Relaxed surfaces of Ba2Pd12Bi7 (P-3)

Miller indices refer to the conventional cell with roughly a = 10.7 Å, c = 4.9 Å. A slab's termination, or an adsorbate's site, needn't be the most stable one. Unless it was free, the lattice is the bulk crystal's, which may come from another functional.

A (10-10) slab (2 Ba, 7 Bi and 12 Pd atoms), relaxed in RPBE with the first 7 atoms held:
21
Lattice="4.9295 0 0 0 10.7721 0 0 0 24.0115" pbc="T T F"
Pd 1.63 3.401 10.307
Pd 3.3 5.436 11.424
Bi 3.987 2.795 11.841
Ba 1.399 0 12.213
Pd 3.428 8.041 12.626
Bi 0.942 6.462 12.716
Pd 1.502 3.663 13.164
Bi 1.209 1.792 8.098
Bi 1.626 5.346 8.276
Pd 4.107 3.813 8.931
Pd 4.112 6.576 8.924
Pd 1.362 10.036 9.094
Pd 3.684 1.058 9.429
Bi 3.879 9.06 9.987
Pd 1.591 7.412 10.205
Pd 3.519 1.726 14.646
Pd 1.166 8.183 14.745
Bi 3.626 9.566 15.085
Ba 3.504 5.525 15.202
Pd 1.13 0.098 15.429
Bi 1.032 2.758 15.686

A (10-10) slab (2 Ba, 7 Bi and 12 Pd atoms), relaxed in RPBE with the first 13 atoms held:
21
Lattice="4.9295 0 0 0 10.7721 0 0 0 24.0115" pbc="T T F"
Bi 1.209 1.792 6.848
Bi 1.626 5.346 7.026
Pd 4.107 3.813 7.681
Pd 4.112 6.576 7.674
Pd 1.362 10.036 7.844
Pd 3.684 1.058 8.179
Bi 3.879 9.06 8.737
Pd 1.591 7.412 8.955
Pd 1.63 3.401 9.057
Pd 3.3 5.436 10.174
Bi 3.987 2.795 10.591
Ba 1.399 0 10.963
Pd 3.428 8.041 11.376
Bi 0.848 6.131 11.228
Pd 1.694 3.558 12.027
Pd 1.016 8.017 13.195
Pd 3.388 1.508 13.471
Ba 3.449 5.506 13.871
Bi 3.484 9.38 13.873
Pd 0.987 10.651 14.154
Bi 0.892 2.557 14.414

A (10-10) slab (2 Ba, 7 Bi and 12 Pd atoms), relaxed in RPBE with the first 12 atoms held:
21
Lattice="4.9295 0 0 0 10.7721 0 0 0 24.0115" pbc="T T F"
Bi 1.032 2.758 7.075
Pd 1.13 0.098 7.333
Ba 3.504 5.525 7.56
Bi 3.626 9.566 7.676
Pd 1.166 8.183 8.017
Pd 3.519 1.726 8.116
Pd 1.502 3.663 9.597
Bi 0.942 6.462 10.045
Pd 3.428 8.041 10.136
Ba 1.399 0 10.548
Bi 3.987 2.795 10.92
Pd 3.3 5.436 11.337
Pd 1.627 3.232 12.43
Pd 1.599 7.474 12.522
Bi 3.884 9.096 12.78
Pd 3.667 1.08 13.373
Pd 1.359 10.057 13.685
Pd 4.125 3.832 13.799
Pd 4.14 6.608 13.828
Bi 1.653 5.325 14.322
Bi 1.17 1.781 14.729

A (10-10) slab with H added as an adsorbate (4 Ba, 14 Bi, 1 H and 24 Pd atoms), relaxed in RPBE with the first 26 atoms held:
43
Lattice="9.8589 0 0 0 10.7721 0 0 0 24.0115" pbc="T T F"
Bi 1.209 1.792 6.848
Bi 6.139 1.792 6.848
Bi 1.626 5.346 7.026
Bi 6.556 5.346 7.026
Pd 4.107 3.813 7.681
Pd 9.036 3.813 7.681
Pd 4.112 6.576 7.674
Pd 9.042 6.576 7.674
Pd 1.362 10.036 7.844
Pd 6.291 10.036 7.844
Pd 3.684 1.058 8.179
Pd 8.614 1.058 8.179
Bi 3.879 9.06 8.737
Bi 8.809 9.06 8.737
Pd 1.591 7.412 8.955
Pd 6.52 7.412 8.955
Pd 1.63 3.401 9.057
Pd 6.559 3.401 9.057
Pd 3.3 5.436 10.174
Pd 8.229 5.436 10.174
Bi 3.987 2.795 10.591
Bi 8.917 2.795 10.591
Ba 1.399 0 10.963
Ba 6.328 0 10.963
Pd 3.428 8.041 11.376
Pd 8.357 8.041 11.376
Bi 0.842 6.096 11.228
Bi 5.794 6.22 11.293
Pd 1.699 3.53 12.02
Pd 6.603 3.578 11.978
Pd 1.01 8.009 13.163
Pd 8.314 1.497 13.445
Pd 3.385 1.48 13.473
Pd 5.954 7.819 13.595
Bi 3.476 9.371 13.867
Bi 8.403 9.371 13.866
Ba 3.451 5.493 13.951
Ba 8.345 5.467 13.96
Pd 5.908 10.631 14.078
Pd 0.976 10.628 14.152
Bi 0.894 2.524 14.406
Bi 5.824 2.536 14.365
H 5.879 6.476 14.607

A (10-10) slab with H added as an adsorbate (4 Ba, 14 Bi, 1 H and 24 Pd atoms), relaxed in RPBE with the first 24 atoms held:
43
Lattice="9.8589 0 0 0 10.7721 0 0 0 24.0115" pbc="T T F"
Bi 1.032 2.758 7.075
Bi 5.962 2.758 7.075
Pd 1.13 0.098 7.333
Pd 6.06 0.098 7.333
Ba 3.504 5.525 7.56
Ba 8.434 5.525 7.56
Bi 3.626 9.566 7.676
Bi 8.555 9.566 7.676
Pd 1.166 8.183 8.017
Pd 6.095 8.183 8.017
Pd 3.519 1.726 8.116
Pd 8.449 1.726 8.116
Pd 1.502 3.663 9.597
Pd 6.431 3.663 9.597
Bi 0.942 6.462 10.045
Bi 5.872 6.462 10.045
Pd 3.428 8.041 10.136
Pd 8.357 8.041 10.136
Ba 1.399 0 10.548
Ba 6.328 0 10.548
Bi 3.987 2.795 10.92
Bi 8.917 2.795 10.92
Pd 3.3 5.436 11.337
Pd 8.229 5.436 11.337
Pd 5.879 4.348 12.449
Pd 0.948 4.357 12.441
Pd 1.611 7.401 12.613
Pd 6.616 7.364 12.627
Bi 3.927 8.999 12.762
Bi 8.885 8.955 12.789
Pd 3.776 0.992 13.183
Pd 8.685 0.964 13.168
Pd 6.335 10.117 13.6
Pd 1.417 10.157 13.608
Pd 3.457 3.739 13.751
Pd 8.404 3.683 13.812
Pd 4.199 6.471 13.762
Pd 9.112 6.406 13.921
Bi 1.205 2.1 14.249
Bi 6.129 2.072 14.275
H 9.175 4.894 14.768
Bi 6.556 5.641 14.905
Bi 1.827 5.736 14.891

A (10-10) slab with H added as an adsorbate (4 Ba, 14 Bi, 1 H and 24 Pd atoms), relaxed in RPBE with the first 26 atoms held:
43
Lattice="9.8589 0 0 0 10.7721 0 0 0 24.0115" pbc="T T F"
Bi 1.209 1.792 6.848
Bi 6.139 1.792 6.848
Bi 1.626 5.346 7.026
Bi 6.556 5.346 7.026
Pd 4.107 3.813 7.681
Pd 9.036 3.813 7.681
Pd 4.112 6.576 7.674
Pd 9.042 6.576 7.674
Pd 1.362 10.036 7.844
Pd 6.291 10.036 7.844
Pd 3.684 1.058 8.179
Pd 8.614 1.058 8.179
Bi 3.879 9.06 8.737
Bi 8.809 9.06 8.737
Pd 1.591 7.412 8.955
Pd 6.52 7.412 8.955
Pd 1.63 3.401 9.057
Pd 6.559 3.401 9.057
Pd 3.3 5.436 10.174
Pd 8.229 5.436 10.174
Bi 3.987 2.795 10.591
Bi 8.917 2.795 10.591
Ba 1.399 0 10.963
Ba 6.328 0 10.963
Pd 3.428 8.041 11.376
Pd 8.357 8.041 11.376
Bi 5.772 6.121 11.227
Bi 0.846 6.177 11.259
Pd 1.698 3.583 11.999
Pd 6.637 3.563 12.043
Pd 6.003 7.989 13.215
Pd 1.026 8.072 13.243
Pd 8.265 1.494 13.46
Pd 3.368 1.551 13.585
Ba 3.444 5.466 13.893
Ba 8.306 5.62 13.907
Bi 3.516 9.292 13.878
Bi 8.44 9.431 13.85
Pd 5.899 10.65 14.147
Pd 1.031 10.757 14.28
Bi 0.725 2.697 14.372
Bi 5.843 2.575 14.45
H 2.42 0.847 14.858

A (10-10) slab (4 Ba, 14 Bi and 24 Pd atoms), relaxed in RPBE with the first 24 atoms held:
42
Lattice="9.8589 0 0 0 10.7721 0 0 0 24.0115" pbc="T T F"
Bi 1.032 2.758 7.075
Bi 5.962 2.758 7.075
Pd 1.13 0.098 7.333
Pd 6.06 0.098 7.333
Ba 3.504 5.525 7.56
Ba 8.434 5.525 7.56
Bi 3.626 9.566 7.676
Bi 8.555 9.566 7.676
Pd 1.166 8.183 8.017
Pd 6.095 8.183 8.017
Pd 3.519 1.726 8.116
Pd 8.449 1.726 8.116
Pd 1.502 3.663 9.597
Pd 6.431 3.663 9.597
Bi 0.942 6.462 10.045
Bi 5.872 6.462 10.045
Pd 3.428 8.041 10.136
Pd 8.357 8.041 10.136
Ba 1.399 0 10.548
Ba 6.328 0 10.548
Bi 3.987 2.795 10.92
Bi 8.917 2.795 10.92
Pd 3.3 5.436 11.337
Pd 8.229 5.436 11.337
Pd 0.935 4.37 12.436
Pd 5.866 4.368 12.436
Pd 1.623 7.374 12.629
Pd 6.551 7.372 12.629
Bi 3.932 8.946 12.791
Bi 8.859 8.948 12.79
Pd 3.762 0.956 13.163
Pd 8.688 0.954 13.169
Pd 1.401 10.133 13.607
Pd 6.328 10.129 13.611
Pd 3.455 3.695 13.731
Pd 8.382 3.695 13.726
Pd 9.1 6.41 13.847
Pd 4.171 6.409 13.854
Bi 1.191 2.09 14.253
Bi 6.118 2.089 14.255
Bi 1.711 5.631 14.881
Bi 6.641 5.63 14.881

A (10-10) slab (4 Ba, 14 Bi and 24 Pd atoms), relaxed in RPBE with the first 26 atoms held:
42
Lattice="9.8589 0 0 0 10.7721 0 0 0 24.0115" pbc="T T F"
Bi 1.209 1.792 6.848
Bi 6.139 1.792 6.848
Bi 1.626 5.346 7.026
Bi 6.556 5.346 7.026
Pd 4.107 3.813 7.681
Pd 9.036 3.813 7.681
Pd 4.112 6.576 7.674
Pd 9.042 6.576 7.674
Pd 1.362 10.036 7.844
Pd 6.291 10.036 7.844
Pd 3.684 1.058 8.179
Pd 8.614 1.058 8.179
Bi 3.879 9.06 8.737
Bi 8.809 9.06 8.737
Pd 1.591 7.412 8.955
Pd 6.52 7.412 8.955
Pd 1.63 3.401 9.057
Pd 6.559 3.401 9.057
Pd 3.3 5.436 10.174
Pd 8.229 5.436 10.174
Bi 3.987 2.795 10.591
Bi 8.917 2.795 10.591
Ba 1.399 0 10.963
Ba 6.328 0 10.963
Pd 3.428 8.041 11.376
Pd 8.357 8.041 11.376
Bi 0.845 6.118 11.224
Bi 5.774 6.126 11.228
Pd 1.7 3.549 12.028
Pd 6.625 3.55 12.023
Pd 1.018 8.003 13.199
Pd 5.949 7.998 13.21
Pd 3.384 1.494 13.467
Pd 8.313 1.492 13.47
Ba 3.441 5.503 13.874
Ba 8.372 5.5 13.873
Bi 3.482 9.373 13.871
Bi 8.411 9.374 13.874
Pd 0.987 10.643 14.166
Pd 5.916 10.643 14.168
Bi 0.884 2.549 14.415
Bi 5.815 2.55 14.412

A (0001) slab (6 Ba, 21 Bi and 36 Pd atoms), relaxed in r2SCAN+rVV10 with the first 21 atoms held:
63
Lattice="10.5501 0 0 -5.2751 9.1367 0 0 0 29.1517" pbc="T T F"
Bi 0 0 12.654
Bi 3.617 0.885 13.564
Bi 7.975 2.69 13.564
Bi 4.233 5.562 13.564
Ba 0 6.091 14.001
Pd 6.281 0.524 14.096
Pd 2.588 3.436 14.096
Pd 6.956 5.177 14.096
Pd 0.025 2.269 14.215
Pd -3.322 7.98 14.215
Pd 3.297 8.024 14.215
Pd 1.978 1.113 15.847
Pd 8.597 1.156 15.847
Pd 5.25 6.867 15.847
Pd -1.681 3.959 15.965
Pd 2.687 5.701 15.965
Pd -1.006 8.613 15.965
Ba 5.275 3.046 16.061
Bi 1.043 3.575 16.498
Bi -2.7 6.446 16.498
Bi 1.658 8.252 16.498
Bi 0 0 8.277
Bi 3.631 0.861 8.76
Bi 7.989 2.714 8.76
Bi 4.205 5.562 8.76
Ba 0 6.091 9.137
Pd 6.29 0.617 9.487
Pd 0.029 2.332 9.531
Pd 2.664 3.381 9.487
Pd 6.871 5.139 9.487
Pd -3.27 7.945 9.531
Pd 3.241 7.996 9.531
Pd 2.001 1.109 11.087
Pd 8.589 1.178 11.087
Pd 5.235 6.849 11.087
Pd -1.668 3.997 11.16
Pd 2.647 5.694 11.16
Pd -0.98 8.583 11.16
Ba 5.275 3.046 11.298
Bi 1.028 3.568 11.783
Bi -2.699 6.463 11.783
Bi 1.671 8.243 11.783
Bi 0 0 17.476
Bi 3.623 0.913 18.342
Bi 7.948 2.681 18.342
Bi 4.254 5.543 18.342
Pd 0.053 2.416 18.836
Ba 0 6.091 18.808
Pd -3.209 7.883 18.836
Pd 3.156 7.974 18.836
Pd 6.267 0.596 18.984
Pd 2.658 3.411 18.984
Pd 6.9 5.13 18.984
Pd 1.773 0.941 20.393
Pd 8.849 1.065 20.393
Pd 5.203 7.131 20.393
Pd -1.588 4.009 20.579
Pd 2.597 5.757 20.579
Pd -1.009 8.507 20.579
Ba 5.275 3.046 20.977
Bi 1.083 3.472 21.29
Bi -2.81 6.462 21.29
Bi 1.726 8.339 21.29

A (10-10) slab (4 Ba, 14 Bi and 24 Pd atoms), relaxed in r2SCAN+rVV10 with the first 19 atoms held:
42
Lattice="4.754 0 0 0 10.5501 0 0 0 32.9604" pbc="T T F"
Pd 3.311 7.863 12.492
Bi 0.91 6.318 12.632
Pd 1.443 3.594 13.016
Pd 3.311 1.681 14.234
Bi 3.844 9.508 14.618
Pd 1.443 7.962 14.758
Ba 3.407 5.275 15.148
Bi 0.91 2.575 15.503
Pd 1.561 10.525 15.924
Pd 3.193 1.953 17.037
Pd 3.193 8.572 17.08
Bi 0.91 6.933 17.308
Pd 1.443 4.269 17.67
Bi 0 0 18.193
Pd 3.311 6.281 18.717
Bi 3.844 3.617 19.078
Pd 1.561 1.978 19.306
Pd 1.561 8.597 19.35
Pd 3.193 0.025 20.463
Bi 1.618 5.475 7.855
Bi 1.17 2.01 8.416
Pd 3.999 6.262 8.916
Pd 3.378 3.598 8.996
Pd 1.368 9.901 9.136
Pd 3.654 0.928 9.574
Bi 3.795 8.757 9.903
Pd 1.559 7.18 10.117
Pd 0.974 4.251 10.275
Pd 3.297 5.313 11.404
Bi 3.765 2.699 11.729
Ba 1.342 10.547 12.151
Bi 3.86 7.974 20.947
Ba 1.279 5.258 21.245
Bi 0.827 0.932 21.641
Pd 3.246 2.634 21.729
Pd 1.529 8.863 22.159
Pd 0.974 2.754 23.575
Pd 3.339 6.95 23.6
Bi 3.373 4.103 24.085
Ba 3.319 0.223 24.208
Pd 0.981 5.39 24.386
Bi 0.947 8.02 24.627

A (12-31) slab (8 Ba, 28 Bi and 48 Pd atoms), relaxed in r2SCAN+rVV10 with the first 36 atoms held:
84
Lattice="11.5717 0 0 -0.9032 14.1736 0 0 0 26.9134" pbc="T T F"
Bi 8.648 1.2 11.435
Pd 3.092 0.867 11.509
Pd 4.398 4.498 11.602
Bi 9.344 11.562 11.74
Pd 9.04 3.987 11.942
Ba 9.269 7.872 11.92
Pd -0.285 13.807 11.925
Bi 1.953 3.314 12.06
Pd 6.438 2.641 12.177
Pd 3.288 6.994 12.195
Ba 5.306 12.928 12.199
Bi 5.231 9.239 12.379
Pd 11.08 2.129 12.517
Pd 0.814 5.76 12.61
Bi 6.83 5.427 12.684
Bi 1.185 8.536 12.944
Pd 2.966 10.713 13.12
Pd 8.902 13.777 13.425
Pd 7.626 10.337 13.488
Pd 1.99 13.401 13.793
Bi 4.675 1.405 13.97
Bi 10.601 4.514 14.229
Pd 5.045 4.18 14.303
Pd 6.351 7.811 14.396
Bi 0.629 0.702 14.534
Pd 2.571 2.947 14.719
Pd 10.993 7.3 14.736
Ba -0.35 11.186 14.714
Bi 3.906 6.627 14.854
Ba 8.162 2.068 14.993
Pd 8.391 5.954 14.971
Pd 5.241 10.308 14.989
Bi 7.184 12.552 15.173
Pd 1.462 5.443 15.311
Pd 2.767 9.074 15.404
Bi 8.783 8.74 15.478
Bi 10.929 0.423 8.419
Bi -0.002 9.364 8.46
Bi 5.97 12.112 8.456
Bi 7.2 8.34 8.743
Pd 9.772 7.37 8.997
Ba 7.105 4.639 9.106
Pd 1.965 0.473 9.207
Pd 7.271 0.588 9.152
Pd 9.37 2.566 9.335
Pd 9.181 10.204 9.261
Ba 3.491 9.539 9.366
Pd 2.897 3.251 9.465
Pd -0.497 12.317 9.531
Pd 3.748 13.346 9.467
Bi 3.169 5.955 9.585
Pd 8.28 12.876 9.668
Bi 5.047 1.818 9.882
Pd 0.385 2.603 9.868
Bi 10.846 5.064 10.079
Pd 0.873 7.408 10.272
Pd 5.64 7.041 10.617
Pd 6.821 10.491 10.596
Pd 0.105 10.1 11.065
Bi 1.846 12.276 11.106
Bi 3.11 11.838 15.808
Pd 4.851 14.014 15.849
Pd 0.219 2.9 16.296
Pd 9.707 13.623 16.317
Pd 4.986 2.533 16.641
Bi 6.585 4.876 16.835
Pd 5.475 7.338 17.045
Bi 0.813 8.123 17.031
Pd 8.248 11.238 17.246
Bi 2.691 3.985 17.329
Pd 2.963 6.69 17.448
Pd 1.208 10.768 17.447
Pd 5.453 11.797 17.382
Ba 2.368 0.402 17.547
Pd 8.061 7.375 17.579
Pd 3.894 9.467 17.707
Pd 7.347 13.91 17.652
Ba 10.326 5.302 17.808
Pd 10.16 9.352 17.761
Pd 7.659 2.57 17.917
Bi 10.231 1.601 18.17
Bi 5.861 0.576 18.454
Bi 6.502 9.517 18.494
Bi 10.558 12.002 18.457

A (3-2-11) slab (8 Ba, 28 Bi and 48 Pd atoms), relaxed in r2SCAN+rVV10 with the first 40 atoms held:
84
Lattice="11.5717 0 0 0.9032 14.1736 0 0 0 25.9257" pbc="T T F"
Pd 8.457 0.887 10.975
Pd 7.197 4.534 11.082
Bi 5.692 6.918 11.086
Pd 3.3 2.009 11.151
Bi 1.719 4.386 11.312
Ba 2.303 7.872 11.426
Pd 3.029 11.144 11.396
Pd 11.811 13.791 11.418
Bi 9.619 3.314 11.566
Pd 10.618 8.649 11.571
Pd 9.523 12.151 11.561
Pd 8.33 7.01 11.714
Pd 5.54 9.657 11.736
Ba 6.266 12.928 11.706
Bi 5.947 2.242 11.819
Pd 0.469 2.093 12.05
Pd 4.366 4.618 11.981
Bi 2.877 13.882 12.046
Pd 10.781 5.74 12.156
Bi 8.242 9.894 12.438
Bi 9.042 0.047 13.488
Pd 6.504 4.2 13.769
Pd 1.347 5.322 13.945
Pd 5.244 7.847 13.876
Bi 3.739 10.232 13.88
Bi 11.338 7.699 14.106
Pd 0.172 0.284 14.19
Pd 8.954 2.931 14.212
Ba 11.922 11.186 14.22
Pd 6.666 1.291 14.355
Bi 7.666 6.627 14.36
Pd 8.665 11.963 14.365
Ba 3.41 2.068 14.5
Pd 6.377 10.323 14.508
Pd 3.587 12.97 14.53
Bi 3.994 5.555 14.613
Bi 11.592 3.022 14.84
Pd 10.087 5.407 14.844
Pd 2.413 7.932 14.775
Pd 8.828 9.054 14.95
Bi 2.361 7.808 7.529
Pd 9.282 1.275 8.421
Bi 3.742 1.074 8.529
Bi 7.96 3.617 8.501
Ba 4.464 4.675 8.531
Pd 6.124 12.971 8.623
Pd 4.81 8.019 8.754
Pd 2.321 10.252 8.764
Pd 11.519 12.738 8.79
Pd 1.807 3.111 8.9
Ba 8.416 9.555 8.914
Bi 8.839 13.156 8.937
Pd 1.173 5.788 8.955
Pd 7.347 6.448 8.981
Pd 11.751 8.493 9.034
Bi 0.26 0.948 9.138
Pd 10.686 3.683 9.1
Pd 6.387 1.406 9.175
Bi 4.877 10.678 9.283
Pd 3.177 13.056 9.342
Bi 10.098 6.412 9.545
Bi 11.913 10.83 10.567
Bi 6.274 13.284 15.358
Bi 7.186 3.529 16.381
Pd 3.439 11.059 16.584
Bi 1.738 13.436 16.643
Pd 6.598 6.258 16.826
Pd 10.897 8.535 16.751
Bi 5.453 8.993 16.788
Pd 5.533 1.447 16.891
Pd 9.937 3.493 16.945
Ba 8.868 0.385 17.011
Pd 4.54 4.152 16.97
Pd 3.905 6.83 17.026
Bi 9.349 10.958 16.989
Pd 6.668 11.376 17.136
Pd 0.903 1.921 17.171
Pd 4.295 13.862 17.162
Pd 12.064 11.143 17.303
Ba 1.249 5.266 17.394
Bi 9.324 6.323 17.425
Bi 1.971 8.867 17.397
Pd 8.002 8.666 17.504
Bi 3.351 2.133 18.397

A (10-10) slab (4 Ba, 14 Bi and 24 Pd atoms), relaxed in r2SCAN+rVV10 with the first 20 atoms held:
42
Lattice="4.754 0 0 0 10.5501 0 0 0 32.855" pbc="T T F"
Pd 3.311 1.006 12.383
Bi 3.844 8.892 12.744
Pd 1.561 3.322 13.016
Pd 1.561 7.253 12.972
Pd 3.193 5.3 14.129
Bi 3.844 2.7 14.55
Ba 1.347 0 14.905
Pd 3.311 7.863 15.295
Bi 0.91 6.318 15.434
Pd 1.443 3.594 15.818
Pd 3.311 1.681 17.037
Bi 3.844 9.508 17.421
Pd 1.443 7.962 17.56
Ba 3.407 5.275 17.95
Bi 0.91 2.575 18.305
Pd 1.561 10.525 18.726
Pd 3.193 1.953 19.839
Pd 3.193 8.572 19.883
Bi 0.91 6.933 20.111
Pd 1.443 4.269 20.472
Bi 2.631 4.422 8.131
Ba 3.391 0.522 8.701
Bi 1.631 7.983 8.723
Pd 0.084 5.732 8.978
Pd 0.503 3.066 9.102
Pd 4.034 8.154 10.121
Pd 2.358 5.992 10.557
Pd 3.015 3.281 10.663
Pd 1.616 9.357 11.142
Bi 0.91 1.446 11.177
Bi 4.734 5.206 11.785
Bi 0.02 0.069 21.07
Bi 3.844 3.829 21.678
Pd 3.138 6.468 21.713
Pd 1.739 1.994 22.192
Pd 2.396 9.833 22.298
Pd 0.72 7.671 22.734
Pd 4.251 2.209 23.753
Pd 4.67 10.093 23.877
Bi 3.123 7.842 24.132
Ba 1.363 4.753 24.154
Bi 2.123 0.853 24.724

A (10-11) slab (6 Ba, 21 Bi and 36 Pd atoms), relaxed in r2SCAN+rVV10 with the first 21 atoms held:
63
Lattice="10.5501 0 0 5.2751 10.2995 0 0 0 28.0716" pbc="T T F"
Pd 12.528 6.85 12.137
Pd 8.597 6.888 12.117
Bi 9.508 1.637 12.276
Ba 5.275 2.309 12.419
Pd 1.681 1.542 12.926
Pd 4.269 5.453 12.998
Bi 6.933 5.378 13.637
Bi 7.975 9.39 13.601
Pd 10.525 3.849 13.699
Pd 13.138 10.297 13.73
Bi 10.55 6.583 14.036
Pd 7.962 2.869 14.342
Bi 14.168 7.788 14.435
Pd 10.575 9.317 14.373
Bi 2.575 3.776 14.47
Pd 3.594 1.324 15.146
Pd 6.281 7.713 15.074
Ba 10.55 0.558 15.652
Bi 6.318 1.229 15.795
Pd 8.572 6.316 15.934
Pd 12.503 6.278 15.954
Bi 14.513 10.219 8.13
Ba 10.501 10.256 8.292
Pd 9.267 4.975 8.775
Pd 6.53 9.768 8.921
Bi 7.136 3.303 9.014
Pd 12.166 4.118 9.002
Bi 7.766 7.26 9.298
Pd 10.116 2.211 9.495
Pd 4.444 3.332 9.574
Pd 13.09 8.459 9.653
Bi 3.535 5.928 9.883
Pd 10.443 7.439 9.983
Bi 2.271 1.649 10.094
Pd 7.741 0.919 10.259
Pd 6.121 5.473 10.769
Pd 8.653 9.516 10.841
Bi 10.596 4.964 11.039
Ba 5.223 8.657 11.472
Pd 8.174 3.843 11.574
Pd 2.469 3.97 11.68
Bi 11.439 9.336 11.678
Bi 9.661 3.83 16.393
Pd 8.081 9.196 16.391
Pd 12.926 9.323 16.498
Ba 5.327 4.509 16.6
Bi 10.504 8.202 17.032
Pd 1.897 3.65 17.231
Pd 4.429 7.693 17.303
Pd 8.084 1.948 17.812
Bi 3.004 1.217 17.978
Pd 10.657 5.727 18.088
Bi 7.015 7.238 18.189
Pd 8.01 4.707 18.418
Pd 6.106 9.834 18.498
Pd 5.709 0.656 18.577
Bi 13.335 5.906 18.774
Pd 8.935 9.048 19.07
Bi 13.964 9.863 19.057
Pd 4.02 3.398 19.151
Pd 11.834 8.191 19.296
Ba 10.6 2.91 19.78
Bi 6.587 2.947 19.942

A (10-11) slab (10 Ba, 35 Bi and 60 Pd atoms), relaxed in r2SCAN+rVV10 with the first 21 atoms held:
105
Lattice="10.5501 0 0 5.2751 10.2995 0 0 0 36.5061" pbc="T T F"
Pd 8.597 9.083 16.335
Pd 12.528 9.044 16.355
Bi 9.508 3.832 16.494
Ba 5.275 4.503 16.636
Pd 12.231 3.737 17.143
Pd 4.269 7.647 17.215
Bi 2.7 1.285 17.819
Pd 7.863 2.191 17.947
Pd 10.525 6.044 17.916
Bi 6.933 7.572 17.854
Bi 10.55 8.777 18.253
Pd 5.3 1.212 18.59
Pd 7.962 5.064 18.559
Bi 13.125 5.97 18.687
Bi 14.168 9.982 18.652
Pd 6.281 9.908 19.291
Pd 3.594 3.519 19.363
Ba 10.55 2.752 19.87
Bi 6.318 3.424 20.013
Pd 8.572 8.511 20.151
Pd 12.503 8.472 20.172
Bi 9.133 0.112 8.179
Ba 10.566 10.272 8.274
Bi 7.153 3.154 8.838
Pd 6.459 10.031 8.898
Pd 9.008 5.113 9.118
Bi 7.834 7.599 9.091
Pd 11.918 4.498 9.191
Pd 4.534 3.468 9.608
Pd 13.084 8.534 9.645
Pd 10.067 2.314 9.675
Bi 3.619 6.013 9.861
Pd 10.505 7.411 9.929
Bi 2.283 1.927 9.963
Pd 7.733 0.898 10.47
Pd 6.358 5.554 10.455
Pd 8.601 9.763 10.802
Bi 10.44 5.024 11.375
Ba 5.247 8.756 11.408
Pd 8.05 3.595 11.461
Pd 2.505 4.142 11.722
Bi 11.336 9.322 11.701
Pd 8.447 7.109 11.857
Pd 12.567 6.915 12.026
Ba 5.223 2.324 12.418
Bi 9.599 1.619 12.454
Pd 1.863 1.575 12.734
Pd 4.523 5.749 12.73
Bi 7.099 5.432 13.464
Bi 7.965 9.402 13.577
Pd 13.124 10.275 13.725
Pd 10.674 3.755 13.884
Bi 10.49 6.769 14.183
Pd 8.013 2.947 14.308
Bi 2.727 3.915 14.426
Bi 14.133 7.765 14.393
Pd 10.528 9.465 14.444
Pd 6.234 7.642 15.023
Pd 3.545 1.398 15.181
Ba 10.579 0.509 15.696
Bi 6.361 1.284 15.794
Pd 8.491 6.273 15.962
Pd 12.517 6.266 15.964
Pd 3.308 0.989 20.542
Pd 7.334 0.982 20.544
Bi 9.464 5.971 20.712
Ba 5.246 6.746 20.81
Pd 12.28 5.857 21.325
Pd 14.866 9.912 21.483
Bi 2.548 3.34 22.08
Pd 10.573 8.089 22.062
Bi 6.967 9.789 22.114
Pd 7.812 4.308 22.198
Bi 5.335 0.487 22.323
Pd 5.151 3.5 22.622
Pd 7.976 7.279 22.781
Bi 13.135 8.153 22.929
Bi 8.726 1.823 23.043
Pd 11.302 1.506 23.776
Pd 3.412 5.68 23.772
Ba 10.603 4.931 24.088
Bi 6.226 5.636 24.052
Pd 3.258 0.34 24.48
Pd 7.378 0.146 24.649
Pd 2.77 3.113 24.784
Bi 9.764 8.232 24.805
Pd 7.775 3.66 25.045
Bi 5.386 2.232 25.131
Ba 5.303 8.799 25.099
Pd 12.499 7.791 25.704
Pd 8.092 6.357 26.036
Pd 9.468 1.702 26.052
Bi 2.992 5.328 26.543
Bi 1.656 1.242 26.646
Pd 10.595 10.144 26.577
Pd 5.758 4.942 26.831
Pd 11.291 3.787 26.898
Pd 8.016 9.02 26.861
Pd 3.907 2.757 27.315
Pd 6.817 2.143 27.389
Bi 13.266 9.955 27.415
Pd 4.091 7.523 27.608
Bi 8.672 4.101 27.668
Ba 10.534 7.282 28.232
Bi 6.692 7.143 28.327
